Relaxed structures: F-43m InP(100) on Pbam PbZrO3(001)

4 cells of InP(100) on 1 of PbZrO3(001), with [010] along [100]; the film is strained by +0.3% and −0.1% in the plane and −0.1% along its normal. The learned potential PET-MAD placed the film on the substrate, for up to three pairs of terminations. DFT then relaxed up to 6 Å on each side of the interface, with the rest of the substrate held and the rest of the film rigid, and the same atoms of each slab alone.

The interface (32 In, 72 O, 32 P, 24 Pb and 24 Zr atoms), relaxed in r2SCAN+rVV10:
184
Lattice="5.8805 0 0 0 11.8044 0 0 0 60.48" pbc="T T F"
Pb 0.816 1.592 6.957
Pb 3.759 4.315 6.956
Pb 1.85 7.668 7.299
O 4.185 7.847 7.261
O 1.24 9.854 7.26
Pb 4.792 10.034 7.293
O 4.606 2.264 7.423
O 1.671 3.641 7.422
O 0.28 0.316 8.85
O 3.228 5.578 8.855
O 0.258 6.092 9.091
O 3.192 11.617 9.088
Zr 4.489 7.271 9.226
Zr 1.544 10.436 9.225
Zr 4.364 1.495 9.36
Zr 1.427 4.406 9.359
O 2.529 8.52 9.365
O 5.467 9.186 9.364
O 2.973 2.888 9.867
O 0.034 3.013 9.864
Pb 1.242 1.543 11.347
Pb 4.179 4.365 11.347
O 4.12 7.146 11.29
O 1.182 10.557 11.289
O 4.71 1.018 11.369
O 1.774 4.884 11.37
Pb 1.685 7.46 11.358
Pb 4.629 10.252 11.36
O 0.182 2.816 13.131
O 3.122 3.086 13.131
O 2.759 8.718 13.131
O 5.699 8.989 13.131
Zr 4.36 1.469 13.396
Zr 1.42 4.433 13.396
Zr 4.46 7.371 13.396
Zr 1.52 10.335 13.396
O 2.94 0 13.577
O 0 5.902 13.577
O 0 0 13.784
O 2.94 5.902 13.784
Pb 1.189 1.45 15.442
O 4.562 1.858 15.442
O 1.622 4.045 15.442
Pb 4.129 4.452 15.442
Pb 1.752 7.352 15.442
O 4.259 7.76 15.442
O 1.319 9.947 15.442
Pb 4.692 10.354 15.442
O 0 0 17.099
O 2.94 5.902 17.099
O 2.94 0 17.306
O 0 5.902 17.306
Zr 4.36 1.469 17.487
Zr 1.42 4.433 17.487
Zr 4.46 7.371 17.487
Zr 1.52 10.335 17.487
O 0.182 2.816 17.752
O 3.122 3.086 17.752
O 2.759 8.718 17.752
O 5.699 8.989 17.752
O 4.705 1.11 19.538
Pb 1.231 1.52 19.538
Pb 4.172 4.382 19.538
O 1.764 4.792 19.538
O 4.116 7.013 19.538
Pb 1.709 7.422 19.538
Pb 4.649 10.284 19.538
O 1.176 10.694 19.538
O 0.182 2.816 21.324
O 3.122 3.086 21.324
O 2.759 8.718 21.324
O 5.699 8.989 21.324
Zr 4.36 1.469 21.589
Zr 1.42 4.433 21.589
Zr 4.46 7.371 21.589
Zr 1.52 10.335 21.589
O 2.94 0 21.77
O 0 5.902 21.77
O 0 0 21.977
O 2.94 5.902 21.977
Pb 1.189 1.45 23.635
O 4.562 1.858 23.635
O 1.622 4.045 23.635
Pb 4.129 4.452 23.635
Pb 1.752 7.352 23.635
O 4.259 7.76 23.635
O 1.319 9.947 23.635
Pb 4.692 10.354 23.635
O 0 0 25.292
O 2.94 5.902 25.292
O 2.939 0.001 25.449
O 5.88 5.901 25.468
Zr 4.367 1.465 25.672
Zr 1.416 4.434 25.672
Zr 4.466 7.373 25.673
Zr 1.513 10.337 25.674
O 0.161 2.827 25.988
O 3.084 3.056 25.963
O 2.798 8.747 25.965
O 5.723 8.975 25.99
O 4.516 1.111 27.731
O 1.721 4.784 27.734
O 4.163 7.011 27.733
O 1.369 10.694 27.731
Pb 1.385 1.566 27.777
Pb 4.202 4.327 27.791
Pb 1.682 7.479 27.794
Pb 4.495 10.24 27.795
O 0.08 2.902 29.388
O 5.814 8.884 29.383
O 3.008 2.983 29.461
O 2.887 8.828 29.454
Zr 4.48 1.466 29.702
Zr 1.401 4.437 29.696
Zr 4.483 7.361 29.695
Zr 1.4 10.339 29.703
O 5.873 5.889 29.813
O 5.864 11.785 29.931
O 2.933 0.005 30.035
O 2.934 5.906 30.085
In 2.957 5.887 32.199
In 2.96 11.787 32.166
P 4.628 1.693 32.656
P 1.277 4.181 32.655
P 4.637 7.593 32.655
P 1.288 10.081 32.656
In 0.019 11.789 34.144
In 2.954 2.932 34.184
In 0.018 5.887 34.154
In 2.962 8.84 34.185
P 1.489 1.443 35.648
P 4.421 4.426 35.647
P 1.494 7.348 35.648
P 4.427 10.331 35.648
In 0.018 2.936 37.117
In 2.958 5.887 37.117
In 0.018 8.838 37.117
In 2.958 11.789 37.117
P 4.428 1.46 38.587
P 1.488 4.411 38.587
P 4.428 7.363 38.587
P 1.488 10.314 38.587
In 2.958 2.936 40.057
In 0.018 5.887 40.057
In 2.958 8.838 40.057
In 0.018 11.789 40.057
P 1.488 1.46 41.527
P 4.428 4.411 41.527
P 1.488 7.363 41.527
P 4.428 10.314 41.527
In 0.018 2.936 42.996
In 2.958 5.887 42.996
In 0.018 8.838 42.996
In 2.958 11.789 42.996
P 4.428 1.46 44.466
P 1.488 4.411 44.466
P 4.428 7.363 44.466
P 1.488 10.314 44.466
In 2.958 2.936 45.936
In 0.018 5.887 45.936
In 2.958 8.838 45.936
In 0.018 11.789 45.936
P 1.488 1.46 47.406
P 4.428 4.411 47.406
P 1.488 7.363 47.406
P 4.428 10.314 47.406
In 0.018 2.936 48.876
In 2.958 5.887 48.876
In 0.018 8.838 48.876
In 2.958 11.789 48.876
P 4.434 1.466 50.34
P 1.482 4.408 50.336
P 4.434 7.369 50.34
P 1.482 10.31 50.336
In 2.956 2.939 51.822
In 0.021 5.888 51.825
In 2.956 8.841 51.822
In 0.021 11.79 51.825
P 1.702 1.25 53.376
P 4.218 4.625 53.375
P 1.702 7.152 53.376
P 4.218 10.527 53.375
In 0.011 2.929 53.579
In 0.011 8.831 53.579

The strained slab of F-43m InP(100) alone (32 In and 32 P atoms), relaxed in r2SCAN+rVV10:
64
Lattice="5.8805 0 0 0 11.8044 0 0 0 34.56" pbc="T T F"
In 2.967 5.879 6.637
In 2.969 11.78 6.636
P 4.647 1.657 6.889
P 1.289 4.198 6.889
P 4.646 7.56 6.889
P 1.29 10.099 6.888
In 2.967 2.927 8.448
In 2.967 8.829 8.449
In 0.026 5.878 8.453
In 0.028 11.78 8.452
P 1.501 1.448 9.936
P 4.435 4.403 9.936
P 1.501 7.35 9.936
P 4.435 10.306 9.936
In 0.027 2.925 11.404
In 2.967 5.876 11.404
In 0.027 8.827 11.404
In 2.967 11.778 11.404
P 4.438 1.449 12.874
P 1.497 4.4 12.874
P 4.438 7.351 12.874
P 1.497 10.302 12.874
In 2.967 2.925 14.344
In 0.027 5.876 14.344
In 2.967 8.827 14.344
In 0.027 11.778 14.344
P 1.497 1.449 15.814
P 4.438 4.4 15.814
P 1.497 7.351 15.814
P 4.438 10.302 15.814
In 0.027 2.925 17.283
In 2.967 5.876 17.283
In 0.027 8.827 17.283
In 2.967 11.778 17.283
P 4.438 1.449 18.753
P 1.497 4.4 18.753
P 4.438 7.351 18.753
P 1.497 10.302 18.753
In 2.967 2.925 20.223
In 0.027 5.876 20.223
In 2.967 8.827 20.223
In 0.027 11.778 20.223
P 1.497 1.449 21.693
P 4.438 4.4 21.693
P 1.497 7.351 21.693
P 4.438 10.302 21.693
In 0.027 2.925 23.163
In 2.967 5.876 23.163
In 0.027 8.827 23.163
In 2.967 11.778 23.163
P 4.443 1.455 24.627
P 1.491 4.396 24.623
P 4.443 7.357 24.627
P 1.491 10.299 24.623
In 2.965 2.927 26.109
In 0.03 5.877 26.112
In 2.965 8.83 26.109
In 0.03 11.779 26.112
P 1.712 1.238 27.662
P 4.227 4.613 27.662
P 1.712 7.141 27.662
P 4.227 10.515 27.662
In 0.02 2.917 27.866
In 0.02 8.819 27.866

The interface (32 In, 72 O, 32 P, 24 Pb and 24 Zr atoms), relaxed in r2SCAN+rVV10:
184
Lattice="5.8805 0 0 0 11.8044 0 0 0 60.48" pbc="T T F"
Pb 1.123 1.361 7.063
Pb 4.069 4.543 7.071
Pb 1.805 7.257 7.079
Pb 4.75 10.448 7.078
O 4.814 0.945 7.202
O 1.878 4.953 7.203
O 3.997 6.843 7.204
O 1.06 10.867 7.204
O 0.334 2.697 8.884
O 3.272 3.201 8.882
O 2.614 8.608 8.884
O 5.556 9.095 8.878
Zr 4.384 1.483 9.169
Zr 1.443 4.419 9.169
O 5.875 5.896 9.237
Zr 4.435 7.383 9.168
Zr 1.496 10.324 9.169
O 2.944 11.802 9.239
O 2.935 5.903 9.707
O 5.878 11.8 9.708
Pb 1.174 1.439 11.243
O 4.551 1.85 11.231
O 1.608 4.05 11.232
Pb 4.113 4.468 11.244
Pb 1.763 7.347 11.246
O 4.275 7.749 11.231
O 1.337 9.956 11.232
Pb 4.701 10.369 11.246
O 0 0 12.895
O 2.94 5.902 12.895
O 2.94 0 13.102
O 0 5.902 13.102
Zr 4.36 1.469 13.283
Zr 1.42 4.433 13.283
Zr 4.46 7.371 13.283
Zr 1.52 10.335 13.283
O 0.182 2.816 13.548
O 3.122 3.086 13.548
O 2.759 8.718 13.548
O 5.699 8.989 13.548
O 4.705 1.11 15.334
Pb 1.231 1.52 15.334
Pb 4.172 4.382 15.334
O 1.764 4.792 15.334
O 4.116 7.013 15.334
Pb 1.709 7.422 15.334
Pb 4.649 10.284 15.334
O 1.176 10.694 15.334
O 0.182 2.816 17.12
O 3.122 3.086 17.12
O 2.759 8.718 17.12
O 5.699 8.989 17.12
Zr 4.36 1.469 17.385
Zr 1.42 4.433 17.385
Zr 4.46 7.371 17.385
Zr 1.52 10.335 17.385
O 2.94 0 17.566
O 0 5.902 17.566
O 0 0 17.773
O 2.94 5.902 17.773
Pb 1.189 1.45 19.431
O 4.562 1.858 19.431
O 1.622 4.045 19.431
Pb 4.129 4.452 19.431
Pb 1.752 7.352 19.431
O 4.259 7.76 19.431
O 1.319 9.947 19.431
Pb 4.692 10.354 19.431
O 0 0 21.088
O 2.94 5.902 21.088
O 2.94 0 21.295
O 0 5.902 21.295
Zr 4.36 1.469 21.476
Zr 1.42 4.433 21.476
Zr 4.46 7.371 21.476
Zr 1.52 10.335 21.476
O 0.182 2.816 21.741
O 3.122 3.086 21.741
O 2.759 8.718 21.741
O 5.699 8.989 21.741
O 4.705 1.11 23.527
Pb 1.231 1.52 23.527
Pb 4.172 4.382 23.527
O 1.764 4.792 23.527
O 4.116 7.013 23.527
Pb 1.709 7.422 23.527
Pb 4.649 10.284 23.527
O 1.176 10.694 23.527
O 0.177 2.824 25.274
O 3.112 3.077 25.323
O 2.784 8.74 25.311
O 5.72 8.961 25.261
Zr 4.371 1.472 25.564
Zr 1.451 4.436 25.577
Zr 4.425 7.376 25.577
Zr 1.506 10.326 25.565
O 2.931 0.006 25.78
O 5.859 5.881 25.753
O 2.938 5.9 26.018
O 5.873 11.798 25.974
O 4.591 1.857 27.621
O 1.359 4.071 27.632
O 4.532 7.718 27.634
O 1.284 9.943 27.621
Pb 1.228 1.41 27.652
Pb 4.37 4.532 27.657
Pb 1.496 7.3 27.741
Pb 4.649 10.401 27.675
O 2.953 5.882 29.236
O 0.009 0.003 29.304
O 2.956 11.784 29.309
O 0.02 5.922 29.415
Zr 4.306 1.488 29.583
Zr 1.508 4.414 29.591
Zr 4.365 7.375 29.595
Zr 1.567 10.328 29.583
O 2.987 2.994 29.728
O 2.826 8.745 29.695
O 0.042 2.905 29.966
O 5.795 8.924 29.96
In 0.02 2.924 32.081
In 0.001 8.855 32.074
P 4.212 1.23 32.547
P 1.693 10.544 32.544
P 1.688 4.641 32.553
P 4.216 7.136 32.552
In 2.954 2.938 34.047
In 2.951 8.839 34.046
In 0.013 5.888 34.075
In 0.012 11.79 34.074
P 1.477 1.476 35.541
P 4.428 4.398 35.543
P 1.476 7.38 35.542
P 4.427 10.3 35.541
In 0.012 2.938 37.011
In 2.952 5.889 37.011
In 0.012 8.84 37.011
In 2.952 11.791 37.011
P 4.422 1.462 38.481
P 1.482 4.413 38.481
P 4.422 7.364 38.481
P 1.482 10.315 38.481
In 2.952 2.938 39.951
In 0.012 5.889 39.951
In 2.952 8.84 39.951
In 0.012 11.791 39.951
P 1.482 1.462 41.421
P 4.422 4.413 41.421
P 1.482 7.364 41.421
P 4.422 10.315 41.421
In 0.012 2.938 42.891
In 2.952 5.889 42.891
In 0.012 8.84 42.891
In 2.952 11.791 42.891
P 4.422 1.462 44.361
P 1.482 4.413 44.361
P 4.422 7.364 44.361
P 1.482 10.315 44.361
In 2.952 2.938 45.831
In 0.012 5.889 45.831
In 2.952 8.84 45.831
In 0.012 11.791 45.831
P 1.482 1.462 47.3
P 4.422 4.413 47.3
P 1.482 7.364 47.3
P 4.422 10.315 47.3
In 0.012 2.938 48.77
In 2.952 5.889 48.77
In 0.012 8.84 48.77
In 2.952 11.791 48.77
P 4.416 1.458 50.231
P 1.488 4.419 50.234
P 4.416 7.361 50.231
P 1.488 10.322 50.234
In 2.955 2.939 51.72
In 0.01 5.892 51.717
In 2.955 8.841 51.72
In 0.01 11.794 51.717
P 1.272 1.675 53.27
P 4.636 4.203 53.27
P 1.272 7.577 53.27
P 4.636 10.105 53.27
In 2.945 5.881 53.473
In 2.945 11.784 53.473

The interface (32 In, 72 O, 32 P, 24 Pb and 24 Zr atoms), relaxed in r2SCAN+rVV10:
184
Lattice="5.8805 0 0 0 11.8044 0 0 0 60.48" pbc="T T F"
O 0.055 2.835 7.002
O 2.994 3.064 7.003
O 2.888 8.742 7
O 5.832 8.959 6.99
O 2.938 0.002 7.276
Zr 4.312 1.585 7.304
Zr 1.372 4.317 7.305
O 5.872 5.895 7.282
Zr 4.505 7.492 7.303
Zr 1.564 10.216 7.306
O 2.937 5.903 7.587
O 0.001 11.802 7.586
Pb 1.255 1.322 9.102
Pb 4.201 4.589 9.099
Pb 1.68 7.224 9.111
Pb 4.617 10.495 9.117
O 4.401 1.775 9.243
O 1.453 4.12 9.244
O 4.426 7.681 9.244
O 1.484 10.019 9.246
O 0.002 0 10.841
O 2.937 5.905 10.838
O 5.878 5.901 11.18
O 2.945 11.802 11.177
Zr 4.368 1.481 11.32
Zr 1.427 4.426 11.319
Zr 4.452 7.381 11.319
Zr 1.513 10.328 11.32
O 0.182 2.816 11.576
O 3.122 3.086 11.576
O 2.759 8.718 11.576
O 5.699 8.989 11.576
O 4.705 1.11 13.362
Pb 1.231 1.52 13.362
Pb 4.172 4.382 13.362
O 1.764 4.792 13.362
O 4.116 7.013 13.362
Pb 1.709 7.422 13.362
Pb 4.649 10.284 13.362
O 1.176 10.694 13.362
O 0.182 2.816 15.148
O 3.122 3.086 15.148
O 2.759 8.718 15.148
O 5.699 8.989 15.148
Zr 4.36 1.469 15.414
Zr 1.42 4.433 15.414
Zr 4.46 7.371 15.414
Zr 1.52 10.335 15.414
O 2.94 0 15.594
O 0 5.902 15.594
O 0 0 15.801
O 2.94 5.902 15.801
Pb 1.189 1.45 17.459
O 4.562 1.858 17.459
O 1.622 4.045 17.459
Pb 4.129 4.452 17.459
Pb 1.752 7.352 17.459
O 4.259 7.76 17.459
O 1.319 9.947 17.459
Pb 4.692 10.354 17.459
O 0 0 19.117
O 2.94 5.902 19.117
O 2.94 0 19.324
O 0 5.902 19.324
Zr 4.36 1.469 19.504
Zr 1.42 4.433 19.504
Zr 4.46 7.371 19.504
Zr 1.52 10.335 19.504
O 0.182 2.816 19.769
O 3.122 3.086 19.769
O 2.759 8.718 19.769
O 5.699 8.989 19.769
O 4.705 1.11 21.555
Pb 1.231 1.52 21.555
Pb 4.172 4.382 21.555
O 1.764 4.792 21.555
O 4.116 7.013 21.555
Pb 1.709 7.422 21.555
Pb 4.649 10.284 21.555
O 1.176 10.694 21.555
O 0.182 2.816 23.341
O 3.122 3.086 23.341
O 2.759 8.718 23.341
O 5.699 8.989 23.341
Zr 4.36 1.469 23.607
Zr 1.42 4.433 23.607
Zr 4.46 7.371 23.607
Zr 1.52 10.335 23.607
O 2.94 0 23.787
O 0 5.902 23.787
O 0 0 23.994
O 2.94 5.902 23.994
O 1.645 4.068 25.648
Pb 4.095 4.45 25.648
O 1.299 9.952 25.648
Pb 4.718 10.364 25.643
Pb 1.189 1.414 25.655
O 4.521 1.839 25.661
Pb 1.776 7.352 25.664
O 4.288 7.729 25.667
O 5.854 11.799 27.219
O 2.957 5.897 27.289
O 2.911 0.032 27.635
Zr 4.388 1.459 27.702
Zr 1.414 4.37 27.705
Zr 4.415 7.419 27.721
Zr 1.522 10.295 27.722
O 5.839 5.873 27.758
O 3.207 3.123 27.935
O 2.681 8.633 27.936
O 0.25 2.719 27.954
O 5.637 9.03 27.981
Pb 4.161 4.539 29.635
O 1.916 4.852 29.619
O 1.037 10.877 29.613
O 4.787 1.055 29.832
Pb 1.264 1.316 29.778
O 4.05 7.042 29.823
Pb 1.622 7.063 29.799
Pb 4.773 10.344 29.837
In 4.226 1.564 31.872
In 4.209 7.454 31.958
P 5.793 3.34 32.503
P 5.791 9.223 32.534
P 2.457 0.019 32.556
P 2.436 5.918 32.638
In 1.208 1.692 34.084
In 4.153 4.579 34.093
In 1.223 7.598 34.145
In 4.13 10.534 34.078
P 5.589 0.224 35.561
P 2.652 3.164 35.582
P 5.575 6.123 35.569
P 2.671 9.09 35.589
In 4.12 1.697 37.044
In 1.18 4.648 37.044
In 4.12 7.599 37.044
In 1.18 10.55 37.044
P 2.65 0.221 38.514
P 5.59 3.172 38.514
P 2.65 6.123 38.514
P 5.59 9.075 38.514
In 1.18 1.697 39.984
In 4.12 4.648 39.984
In 1.18 7.599 39.984
In 4.12 10.55 39.984
P 5.59 0.221 41.454
P 2.65 3.172 41.454
P 5.59 6.123 41.454
P 2.65 9.075 41.454
In 4.12 1.697 42.924
In 1.18 4.648 42.924
In 4.12 7.599 42.924
In 1.18 10.55 42.924
P 2.65 0.221 44.394
P 5.59 3.172 44.394
P 2.65 6.123 44.394
P 5.59 9.075 44.394
In 1.18 1.697 45.864
In 4.12 4.648 45.864
In 1.18 7.599 45.864
In 4.12 10.55 45.864
P 5.59 0.221 47.334
P 2.65 3.172 47.334
P 5.59 6.123 47.334
P 2.65 9.075 47.334
In 4.12 1.697 48.804
In 1.18 4.648 48.804
In 4.12 7.599 48.804
In 1.18 10.55 48.804
P 2.644 0.218 50.264
P 5.596 3.178 50.267
P 2.644 6.12 50.264
P 5.596 9.081 50.267
In 4.118 4.651 51.75
In 4.118 10.553 51.75
In 1.183 1.698 51.753
In 1.183 7.6 51.753
P 5.38 0.434 53.303
P 2.864 2.962 53.303
P 5.38 6.336 53.303
P 2.864 8.864 53.303
In 1.173 4.641 53.506
In 1.173 10.543 53.506
